Relaxed structures: Fddd Ag2SeO4(111) on Pm-3m BaSnO3(100)

2 cells of Ag2SeO4(111) on 5 of BaSnO3(100), with [1-10] along [011]; the film is strained by +4.7% and −2.6% in the plane and −1.2% along its normal. The learned potential PET-MAD placed the film on the substrate, for up to three pairs of terminations. DFT then relaxed up to 6 Å on each side of the interface, with the rest of the substrate held and the rest of the film rigid, and the same atoms of each slab alone.

The interface (40 Ag, 25 Ba, 155 O, 20 Se and 25 Sn atoms), relaxed in r2SCAN+rVV10:
265
Lattice="4.1233 4.1233 0 -12.3698 8.2465 0 0 0 56" pbc="T T F"
O -2.065 2.06 6.668
O 2.059 2.06 6.668
O -6.188 6.183 6.668
O -2.065 6.183 6.668
O -6.188 10.307 6.668
Ba -4.122 4.122 6.793
Ba 0.001 4.122 6.793
Ba -12.368 8.245 6.793
Ba -8.245 8.245 6.793
Ba -4.122 8.245 6.793
Sn -2.063 2.059 8.707
O 0 2.06 8.729
Sn 2.061 2.059 8.707
O -2.061 4.122 8.729
O 2.062 4.122 8.729
O -8.246 6.183 8.729
Sn -6.186 6.183 8.707
O -4.123 6.183 8.729
Sn -2.063 6.183 8.707
O 0 6.183 8.729
O -10.308 8.245 8.729
O -6.184 8.245 8.729
O -2.061 8.245 8.729
O -8.247 10.306 8.729
Sn -6.186 10.306 8.707
O -2.063 2.062 10.778
O 2.061 2.062 10.778
Ba -4.126 4.12 10.807
Ba -0.003 4.12 10.807
Ba 4.121 4.12 10.807
O -6.186 6.185 10.778
O -2.063 6.185 10.778
Ba -8.249 8.244 10.807
Ba -4.126 8.244 10.807
O -6.186 10.309 10.778
Sn -2.062 2.062 12.841
O 0 2.062 12.841
Sn 2.062 2.062 12.841
O -6.185 4.123 12.841
O -2.062 4.123 12.841
O 2.062 4.123 12.841
O -8.247 6.185 12.841
Sn -6.185 6.185 12.841
O -4.123 6.185 12.841
Sn -2.062 6.185 12.841
O 0 6.185 12.841
O -10.308 8.246 12.841
O -6.185 8.246 12.841
O -8.246 10.308 12.841
Sn -6.185 10.308 12.841
Ba 0 0 14.903
O -2.062 2.062 14.903
O 2.062 2.062 14.903
Ba -4.123 4.123 14.903
Ba 0 4.123 14.903
O -6.185 6.185 14.903
O -2.062 6.185 14.903
Ba -8.246 8.246 14.903
Ba -4.123 8.246 14.903
O -6.185 10.308 14.903
Sn -2.062 2.062 16.965
O 0 2.062 16.965
Sn 2.062 2.062 16.965
O -6.185 4.123 16.965
O -2.062 4.123 16.965
O 2.062 4.123 16.965
O -8.247 6.185 16.965
Sn -6.185 6.185 16.965
O -4.123 6.185 16.965
Sn -2.062 6.185 16.965
O 0 6.185 16.965
O -10.308 8.246 16.965
O -6.185 8.246 16.965
O -8.246 10.308 16.965
Sn -6.185 10.308 16.965
Ba 0 0 19.026
O -2.062 2.062 19.026
O 2.062 2.062 19.026
Ba -4.123 4.123 19.026
Ba 0 4.123 19.026
O -6.185 6.185 19.026
O -2.062 6.185 19.026
Ba -8.246 8.246 19.026
Ba -4.123 8.246 19.026
O -6.185 10.308 19.026
O -8.253 6.183 21.04
Sn -2.057 2.061 21.083
O 0 2.075 21.079
Sn 2.06 2.059 21.083
O -6.178 4.127 21.056
O -2.065 4.127 21.087
O 2.081 4.118 21.086
Sn -6.196 6.188 21.073
O -4.127 6.193 21.123
Sn -2.056 6.19 21.075
O 0.009 6.175 21.058
O -10.324 8.245 21.089
O -6.19 8.248 21.096
O -8.244 10.3 21.133
Sn -6.179 10.305 21.101
O -2.073 2.041 23.15
Ba -4.109 4.117 23.103
O -6.299 6.17 23.121
O -1.984 6.225 23.123
Ba -4.126 8.25 23.15
Ba -8.247 12.366 23.139
O 2.006 2.048 23.151
Ba 0.011 4.131 23.156
Ba -8.264 8.238 23.179
O -6.08 10.326 23.186
O -2.06 4.152 25.043
O -4.124 6.132 25.016
O -8.254 10.314 25.029
O -6.157 4.144 25.093
Sn -6.161 6.192 25.137
O -6.181 8.217 25.064
Sn -2.063 2.11 25.211
O 0.006 2.131 25.24
O 2.056 4.162 25.205
Sn -2.062 6.199 25.159
Sn -10.305 10.283 25.186
O 0.007 6.18 25.308
O -10.379 8.214 25.255
Sn -6.208 10.245 25.269
O -8.253 6.222 25.395
Ag -8.294 12.236 26.617
Ag -4.259 4.289 26.704
Ag 0.031 4.17 26.937
O 2.35 2.431 27.286
O -2.112 6.077 27.282
O -1.931 2.644 27.362
Ag -7.752 7.003 27.414
O -6.692 9.928 27.46
O -4.63 6.945 27.816
O -6.605 4.55 27.978
Se -3.054 7.143 28.199
O 0.278 1.28 28.348
O -9.63 8.235 28.443
Se -10.451 9.637 28.522
Se -2.671 2.567 28.867
O -3.956 3.595 28.935
Se -6.354 9.521 29.044
O 0.938 5.128 29.099
O -6.855 7.946 29.295
O -4.754 9.689 29.408
Ag 3.365 4.05 29.695
Ag -5.576 5.641 29.705
O -2.834 6.656 29.77
O -1.565 3.043 29.993
O -10.178 10.37 29.962
O -7.229 10.479 30.07
Ag -1.089 5.341 30.613
Ag -8.901 7.863 30.759
Ag -3.753 8.287 31.18
Ag 0.273 2.048 31.314
O 3.179 3.77 31.946
O -5.068 5.831 31.946
O 0.486 4.279 32.185
O -7.761 6.341 32.185
Ag -3.618 3.848 32.41
O -1.978 6.996 32.379
O -10.224 9.058 32.379
Ag -7.741 10.033 32.41
O -1.805 2.097 32.689
O -5.928 8.282 32.689
Se 2.004 4.587 32.797
Se -6.242 6.648 32.797
Se -1.969 6.478 33.962
Se -10.216 8.54 33.962
O -2.281 4.844 34.069
O -6.404 11.029 34.069
Ag -0.469 3.096 34.351
O 2.01 4.069 34.38
O -6.236 6.13 34.38
Ag -4.592 9.281 34.351
O -0.451 6.786 34.573
O -8.697 8.848 34.573
O 0.978 1.108 34.813
O -3.145 7.293 34.813
Ag -4.444 4.923 35.488
Ag -8.567 11.108 35.488
Ag 0.984 5.484 36.011
Ag -7.263 7.545 36.011
O -0.322 3.111 36.686
O -4.446 9.295 36.686
O -3.015 3.62 36.925
O -7.138 9.805 36.925
Ag 1.128 1.128 37.149
O 2.768 4.276 37.119
O -5.479 6.337 37.119
Ag -2.996 7.313 37.149
O -1.183 5.561 37.429
O -9.429 7.623 37.429
Se -1.497 3.928 37.536
Se -5.62 10.113 37.536
Se 2.776 3.758 38.701
Se -5.47 5.819 38.701
O -5.782 4.185 38.809
O -9.905 10.37 38.809
O -1.491 3.41 39.12
Ag 0.153 6.56 39.09
Ag -8.093 8.622 39.09
O -5.614 9.595 39.12
O -3.952 6.127 39.313
O -12.199 8.189 39.313
O 1.6 4.572 39.553
O -6.646 6.634 39.553
Ag 0.302 2.203 40.227
Ag -3.822 8.387 40.227
Ag -2.517 4.825 40.751
Ag -6.641 11.01 40.751
O 0.3 6.575 41.425
O -7.947 8.636 41.425
O -2.393 7.085 41.665
O -10.64 9.146 41.665
O -0.733 3.617 41.858
Ag 1.75 4.592 41.889
Ag -6.497 6.654 41.889
O -4.857 9.802 41.858
O -4.684 4.902 42.168
O -8.807 11.087 42.168
Se -0.875 7.392 42.276
Se -9.121 9.454 42.276
Se -0.725 3.099 43.441
Se -4.848 9.284 43.441
O -1.037 1.464 43.549
O -5.16 7.649 43.549
Ag -3.348 5.901 43.83
Ag -11.594 7.963 43.83
O -0.869 6.874 43.86
O -9.115 8.936 43.86
O 0.793 3.406 44.053
O -7.453 5.468 44.053
O -1.901 3.913 44.293
O -6.024 10.098 44.293
Ag 0.859 5.682 45.049
Ag -7.388 7.744 45.049
Ag -5.727 4.272 45.484
Ag -9.85 10.457 45.484
O 2.555 4.412 46.128
O -2.971 6.392 46.142
O -5.691 6.473 46.128
O -11.218 8.453 46.142
Ag -1.46 4.367 46.528
Ag -5.583 10.552 46.528
O -3.772 3.257 46.768
O -7.896 9.442 46.768
Se -0.205 0.747 46.958
Se -4.328 6.932 46.958
O -0.123 2.393 47.06
O -4.247 8.578 47.06
O 0.128 5.053 48.147
O -8.119 7.115 48.147
Ag 1.694 3.084 48.307
Ag -6.553 5.145 48.307
Se 0.164 6.711 48.287
Se -8.082 8.772 48.287
O 3.821 4.175 48.458
O -4.425 6.237 48.458
O -1.31 7.18 48.923
O -9.556 9.242 48.923
Ag -2.4 5.198 49.149
Ag -10.647 7.259 49.149
O -2.721 3.035 49.271
O -6.845 9.22 49.271

The strained slab of Fddd Ag2SeO4(111) alone (40 Ag, 80 O and 20 Se atoms), relaxed in r2SCAN+rVV10:
140
Lattice="4.1233 4.1233 0 -12.3698 8.2465 0 0 0 35.84" pbc="T T F"
O -0.109 0.483 6.783
O -4.231 6.667 6.784
Ag -4.554 4.494 6.891
Ag -8.678 10.68 6.891
O -1.528 6.63 7.165
O -9.775 8.694 7.164
O -2.541 3.445 7.593
O -6.664 9.634 7.593
Ag -0.407 4.558 7.762
Ag -8.653 6.62 7.761
Se -3.004 7.11 7.781
Se -11.251 9.172 7.781
O 1.154 2.58 7.924
O -2.968 8.765 7.922
O 1.431 5.241 9.011
O -6.815 7.304 9.008
Se -2.627 2.762 9.096
Se -6.75 8.948 9.095
O -3.212 6.44 9.295
O -11.458 8.5 9.294
Ag 2.766 3.245 9.513
Ag -5.481 5.308 9.513
O -1.257 3.229 9.909
O -3.981 3.301 9.915
O -5.38 9.414 9.908
O -8.104 9.486 9.915
Ag -1.245 5.433 10.558
Ag -9.492 7.494 10.558
Ag 0.437 1.977 11.012
Ag -3.686 8.162 11.012
O 3.195 3.741 11.749
O -5.052 5.802 11.749
O 0.502 4.251 11.989
O -7.744 6.312 11.989
Ag -3.602 3.819 12.213
O -1.962 6.967 12.182
O -10.208 9.029 12.182
Ag -7.725 10.004 12.213
O -1.789 2.068 12.492
O -5.912 8.253 12.492
Se 2.02 4.558 12.6
Se -6.226 6.619 12.6
Se -1.953 6.449 13.765
Se -10.2 8.511 13.765
O -2.265 4.815 13.873
O -6.388 11 13.873
Ag -0.453 3.067 14.154
O 2.026 4.04 14.184
O -6.22 6.102 14.184
Ag -4.576 9.252 14.154
O -0.435 6.757 14.377
O -8.681 8.819 14.377
O 0.994 1.079 14.617
O -3.129 7.264 14.617
Ag -4.428 4.894 15.291
Ag -8.551 11.079 15.291
Ag 1 5.455 15.814
Ag -7.247 7.516 15.814
O -0.306 3.082 16.489
O -4.429 9.266 16.489
O -2.999 3.591 16.729
O -7.122 9.776 16.729
O 2.784 4.247 16.922
O -5.463 6.308 16.922
Ag -2.98 7.284 16.953
Ag -11.226 9.345 16.953
O -1.167 5.532 17.232
O -9.413 7.594 17.232
Se -1.481 3.899 17.34
Se -5.604 10.084 17.34
Se 2.792 3.729 18.505
Se -5.454 5.79 18.505
O -5.766 4.156 18.613
O -9.889 10.341 18.613
O -1.475 3.381 18.923
Ag 0.17 6.531 18.894
Ag -8.077 8.593 18.894
O -5.598 9.566 18.923
O -3.936 6.098 19.116
O -12.182 8.16 19.116
O 1.616 4.543 19.356
O -6.63 6.605 19.356
Ag 0.318 2.174 20.031
Ag -3.805 8.358 20.031
Ag -2.501 4.796 20.554
Ag -6.624 10.981 20.554
O 0.316 6.546 21.229
O -7.931 8.607 21.229
O -2.377 7.056 21.468
O -10.623 9.117 21.468
O -0.717 3.588 21.662
Ag 1.766 4.563 21.693
Ag -6.481 6.625 21.693
O -4.84 9.773 21.662
O -4.668 4.873 21.972
O -8.791 11.058 21.972
Se -0.859 7.363 22.08
Se -9.105 9.425 22.08
Se -0.709 3.07 23.245
Se -4.832 9.255 23.245
O -1.021 1.435 23.352
O -5.144 7.62 23.352
Ag -3.332 5.872 23.634
Ag -11.578 7.934 23.634
O -0.853 6.845 23.663
O -9.099 8.907 23.663
O 0.809 3.378 23.856
O -7.437 5.439 23.856
O -1.885 3.884 24.096
O -6.008 10.069 24.096
Ag 0.875 5.653 24.853
Ag -7.372 7.715 24.853
Ag -5.711 4.243 25.287
Ag -9.834 10.428 25.287
O 2.571 4.383 25.931
O -5.675 6.444 25.931
O -2.955 6.362 25.945
O -11.202 8.424 25.945
Ag -1.443 4.338 26.332
Ag -5.567 10.523 26.332
O -3.756 3.228 26.572
O -7.88 9.413 26.572
Se -0.189 0.718 26.761
Se -4.312 6.903 26.761
O -0.107 2.364 26.864
O -4.23 8.549 26.864
O 0.144 5.024 27.95
O -8.102 7.086 27.95
Ag 1.71 3.054 28.11
Ag -6.537 5.116 28.11
Se 0.18 6.682 28.09
Se -8.066 8.743 28.09
O 3.837 4.146 28.262
O -4.409 6.208 28.262
O -1.294 7.151 28.727
O -9.54 9.213 28.727
Ag -2.384 5.169 28.952
Ag -10.63 7.23 28.952
O -2.705 3.006 29.075
O -6.829 9.191 29.075

The interface (40 Ag, 25 Ba, 155 O, 20 Se and 25 Sn atoms), relaxed in r2SCAN+rVV10:
265
Lattice="4.1233 4.1233 0 -12.3698 8.2465 0 0 0 56" pbc="T T F"
Sn -2.063 2.06 6.589
O -0.001 2.059 6.571
Sn 2.06 2.06 6.589
O -6.182 4.121 6.571
O -2.059 4.122 6.571
O 2.064 4.122 6.571
O -8.248 6.182 6.571
Sn -6.187 6.184 6.589
O -4.124 6.182 6.571
Sn -2.063 6.184 6.589
O -0.001 6.182 6.571
O -10.306 8.245 6.571
O -6.182 8.245 6.571
O -8.248 10.306 6.571
Sn -6.187 10.307 6.589
O -2.062 2.061 8.616
O 2.062 2.061 8.616
Ba -4.125 4.12 8.562
Ba -0.002 4.12 8.562
Ba 4.122 4.12 8.562
O -6.185 6.184 8.616
O -2.062 6.184 8.616
Ba -8.248 8.243 8.562
Ba -4.125 8.243 8.562
O -6.185 10.307 8.616
Sn -2.061 2.06 10.678
O 0.001 2.061 10.672
O -6.183 4.122 10.672
O -2.059 4.122 10.672
O 2.064 4.122 10.672
O -8.246 6.184 10.672
Sn -6.184 6.183 10.678
O -4.123 6.185 10.672
Sn -2.061 6.183 10.678
O 0.001 6.184 10.672
O -10.306 8.245 10.672
O -6.183 8.245 10.672
Sn -10.307 10.306 10.678
O -8.246 10.308 10.672
Sn -6.184 10.306 10.678
Ba 0 0 12.732
O -2.062 2.062 12.732
O 2.062 2.062 12.732
Ba -4.123 4.123 12.732
Ba 0 4.123 12.732
O -6.185 6.185 12.732
O -2.062 6.185 12.732
Ba -8.246 8.246 12.732
Ba -4.123 8.246 12.732
O -6.185 10.308 12.732
Sn -2.062 2.062 14.794
O 0 2.062 14.794
Sn 2.062 2.062 14.794
O -6.185 4.123 14.794
O -2.062 4.123 14.794
O 2.062 4.123 14.794
O -8.247 6.185 14.794
Sn -6.185 6.185 14.794
O -4.123 6.185 14.794
Sn -2.062 6.185 14.794
O 0 6.185 14.794
O -10.308 8.246 14.794
O -6.185 8.246 14.794
O -8.246 10.308 14.794
Sn -6.185 10.308 14.794
Ba 0 0 16.855
O -2.062 2.062 16.855
O 2.062 2.062 16.855
Ba -4.123 4.123 16.855
Ba 0 4.123 16.855
O -6.185 6.185 16.855
O -2.062 6.185 16.855
Ba -8.246 8.246 16.855
Ba -4.123 8.246 16.855
O -6.185 10.308 16.855
Sn -2.062 2.062 18.917
O 0 2.062 18.917
Sn 2.062 2.062 18.917
O -6.185 4.123 18.917
O -2.062 4.123 18.917
O 2.062 4.123 18.917
O -8.247 6.185 18.917
Sn -6.185 6.185 18.917
O -4.123 6.185 18.917
Sn -2.062 6.185 18.917
O 0 6.185 18.917
O -10.308 8.246 18.917
O -6.185 8.246 18.917
O -8.246 10.308 18.917
Sn -6.185 10.308 18.917
Ba -4.11 8.24 20.945
O -2.048 2.04 20.997
O 2.03 2.1 20.981
Ba -4.118 4.125 20.984
Ba -0.007 4.127 20.971
Ba 4.116 4.126 20.967
O -6.155 6.162 20.962
O -2.064 6.191 20.982
Ba -8.248 8.248 20.953
O -6.197 10.314 20.957
O -6.168 4.13 23.047
O -2.054 4.136 23.041
O -8.231 6.189 22.96
Sn -6.169 6.19 23.023
O -4.11 6.183 23.048
O -0.007 6.18 23.028
O -6.183 8.24 22.956
O -10.31 8.251 22.971
O -8.264 10.311 22.995
Sn -6.183 10.301 23.002
O -0.002 2.047 23.1
Sn -2.072 2.061 23.07
O 2.053 4.11 23.14
Sn -2.058 6.199 23.071
Sn -10.312 10.295 23.061
Ba -4.141 8.325 24.916
Ba -0.043 4.115 24.993
Ba -8.251 8.218 24.969
O -6.18 10.31 25.001
Ba -8.136 12.236 25.027
O -2.146 2.199 25.095
Ba -4.116 4.169 25.147
O -6.211 6.211 25.064
O -2.059 6.212 25.15
O -10.245 10.175 25.151
Ag -1.978 1.44 27.128
Ag -6.31 6.964 27.183
Ag -10.066 9.813 27.344
Ag -2.358 6.68 27.368
O 0.313 2.907 27.553
O -3.877 8.751 27.57
O 3.611 3.954 27.715
O -4.66 5.411 27.701
O -8.796 7.218 27.662
O -0.229 5.519 27.753
O -6.49 9.265 27.974
O -2.174 3.714 28.127
Se -4.949 9.81 28.26
Se -0.571 4.018 28.394
Se -8.56 11.857 29.329
Se -4.568 5.394 29.363
O -9.172 10.315 29.547
O -11.095 7.872 29.706
Ag -2.992 2.228 29.82
O -3.066 5.984 29.766
Ag -7.644 8.224 29.771
O -4.833 3.858 29.891
O -4.619 9.849 29.88
O -0.166 3.985 29.99
O -5.719 6.395 30.019
O 2.951 4.696 30.251
Ag -3.095 8.186 30.797
Ag 1.101 2.038 30.858
Ag -2.026 4.452 31.457
Ag -6.164 10.564 31.486
O 0.809 6.174 32.094
O -7.437 8.236 32.094
O -1.884 6.684 32.334
O -10.13 8.746 32.334
O -0.224 3.216 32.527
O -4.347 9.401 32.527
Ag 2.259 4.191 32.558
Ag -5.987 6.253 32.558
O -4.174 4.502 32.837
O -8.297 10.687 32.837
Se -0.365 6.991 32.945
Se -8.612 9.053 32.945
Se -0.215 2.698 34.11
Se -4.339 8.883 34.11
O -0.527 1.063 34.217
O -4.651 7.248 34.217
Ag -2.838 5.5 34.499
O -0.359 6.473 34.528
Ag -11.085 7.562 34.499
O -8.606 8.535 34.528
O 1.303 3.006 34.721
O -6.944 5.067 34.721
O -1.391 3.512 34.961
O -5.515 9.697 34.961
Ag 1.433 5.266 35.636
Ag -6.813 7.328 35.636
Ag -5.509 3.765 36.159
Ag -9.632 9.95 36.159
O -2.692 5.515 36.834
O -10.938 7.577 36.834
O 2.862 3.963 37.073
O -5.385 6.025 37.073
O -3.725 2.557 37.267
Ag -1.242 3.532 37.298
O -7.848 8.742 37.267
Ag -5.365 9.717 37.298
O 0.571 1.781 37.577
O -3.552 7.966 37.577
Se -3.866 6.332 37.685
Se -12.113 8.394 37.685
Se 0.407 6.162 38.85
Se -7.84 8.224 38.85
O 0.095 4.527 38.957
O -8.152 6.589 38.957
Ag 1.907 2.78 39.239
Ag -6.339 4.841 39.239
O -3.86 5.814 39.268
O -7.984 11.999 39.268
O -2.198 2.347 39.461
O -6.322 8.532 39.461
O -0.769 6.977 39.701
O -9.016 9.038 39.701
Ag -2.068 4.607 40.376
Ag -6.191 10.792 40.376
Ag -0.764 1.044 40.899
Ag -4.887 7.229 40.899
O 2.054 2.794 41.574
O -6.193 4.856 41.574
O -0.639 3.304 41.813
O -4.762 9.489 41.813
O -3.103 6.021 42.007
Ag -0.62 6.997 42.037
O -11.349 8.083 42.007
Ag -8.866 9.058 42.037
O 1.193 5.245 42.317
O -7.053 7.307 42.317
Se 0.879 3.612 42.425
Se -7.367 5.673 42.425
Se -3.094 5.503 43.59
Se -11.341 7.565 43.59
O -3.406 3.869 43.697
O -7.53 10.054 43.697
Ag -1.594 2.12 43.978
O 0.885 3.094 44.008
O -7.362 5.155 44.008
Ag -5.717 8.305 43.978
O -1.576 5.811 44.201
O -9.823 7.873 44.201
O -0.147 0.133 44.441
O -4.27 6.318 44.441
Ag -5.634 3.963 45.198
Ag -9.757 10.148 45.198
Ag 0.15 4.615 45.632
Ag -8.097 6.677 45.632
O -1.218 2.611 46.29
O -3.937 2.693 46.276
O -5.341 8.796 46.29
O -8.061 8.878 46.276
Ag 0.294 0.587 46.676
Ag -3.829 6.772 46.676
O 2.105 3.6 46.916
O -6.142 5.662 46.916
Se -2.574 3.151 47.106
Se -6.697 9.336 47.106
O -2.493 4.798 47.208
O -6.616 10.983 47.208
O -2.242 7.457 48.295
O -10.488 9.519 48.295
Se 1.918 2.93 48.435
Se -6.328 4.992 48.435
Ag -0.676 5.488 48.455
Ag -8.922 7.55 48.455
O -2.672 2.456 48.606
O -6.795 8.641 48.606
O 0.444 3.4 49.072
O -7.803 5.462 49.072
Ag -0.646 1.417 49.297
Ag -4.77 7.602 49.297
O 3.156 3.378 49.419
O -5.091 5.44 49.419
